Hexagonal K5CuSe3 from first principles

This crystal was derived from K5AgSe3 (P-62m; itself a randomly generated crystal) by replacing Ag by Cu.

How was it computed?
We optimised the atoms and lattice with plane-wave PBEsol in GPAW, keeping the symmetry. We then ran the hybrid HSE06 (VASP) and rSCAN (GPAW) on the result. For comparison we relaxed it with the machine-learned potential SevenNet-l3i5.

Computing times, on virtual CPUs of a shared server
Method | k-points | One run
PBEsol (GPAW) | 3×3×5 | 2.2 min on 2 CPUs
rSCAN (GPAW) | 3×3×5 | 4.5 min on 2 CPUs
HSE06 (VASP) | 2×2×3 | not given
SevenNet-l3i5 | n/a | under 1 s on 1 CPU
One run is the wall time to compute the 9-atom cell from scratch, at fixed geometry with those k-points, plus any analysis of its bands, orbitals and charges, which differs between methods.

A machine-learned potential finds that this structure, once disturbed, distorts and gains at least 16 meV per atom.

Where are the atoms?
The crystal is hexagonal, P-62m (No. 189), with a = 8.631 Å, c = 4.825 Å. Its sites are K 3g (0, 0.2585, 1/2), 2c (1/3, 2/3, 0); Se 3f (0, 0.7225, 0); Cu 1a (0, 0, 0).

What does the calculation predict?
Property | Method and value
Band gap (eV) | PBEsol gives 0.63, HSE06 gives 1.64, rSCAN gives 0.88
Formation energy (eV/atom) | PBEsol gives −0.837, SevenNet-l3i5 gives −0.914
Volume per atom (Å³) | PBEsol gives 34.58, SevenNet-l3i5 gives 35.62
Harmonic-mean electron mass (m_e) | PBEsol gives 0.243, rSCAN gives 0.287
Highest TO phonon at Γ (cm⁻¹) | PBEsol gives 197, SevenNet-l3i5 gives 179

In PBEsol the gap is nearly direct; the valence edge is mainly Cu d and Se p.

What is known of its stability?
At 0 K, PBEsol finds no imaginary vibration at the zone centre, though SevenNet-l3i5 finds almost no stiffness against one strain.